Relaxed surfaces of BaNi2Ge (Pmmn)

Miller indices refer to the conventional cell with roughly a = 4.2 Å, b = 6.7 Å, c = 6.0 Å. A slab's termination, or an adsorbate's site, needn't be the most stable one. Unless it was free, the lattice is the bulk crystal's, which may come from another functional.

A (001) slab (6 Ba, 6 Ge and 12 Ni atoms), relaxed in r2SCAN:
24
Lattice="4.1282 0 0 0 6.6577 0 0 0 32.2671" pbc="T T F"
Ba 1.032 4.993 8.032
Ge 1.032 1.664 9.526
Ni 3.096 0.433 9.593
Ni 3.096 2.896 9.593
Ni 1.032 3.76 10.71
Ni 1.032 6.226 10.71
Ge 3.096 4.993 10.795
Ba 3.096 1.664 12.404
Ba 1.032 4.993 13.871
Ge 1.032 1.664 15.509
Ni 3.096 0.436 15.583
Ni 3.096 2.893 15.583
Ni 1.032 3.765 16.684
Ni 1.032 6.222 16.684
Ge 3.096 4.993 16.758
Ba 3.096 1.664 18.396
Ba 1.032 4.993 19.863
Ge 1.032 1.664 21.473
Ni 3.096 0.431 21.557
Ni 3.096 2.898 21.557
Ni 1.032 3.761 22.674
Ge 3.096 4.993 22.741
Ni 1.032 6.225 22.674
Ba 3.096 1.664 24.235
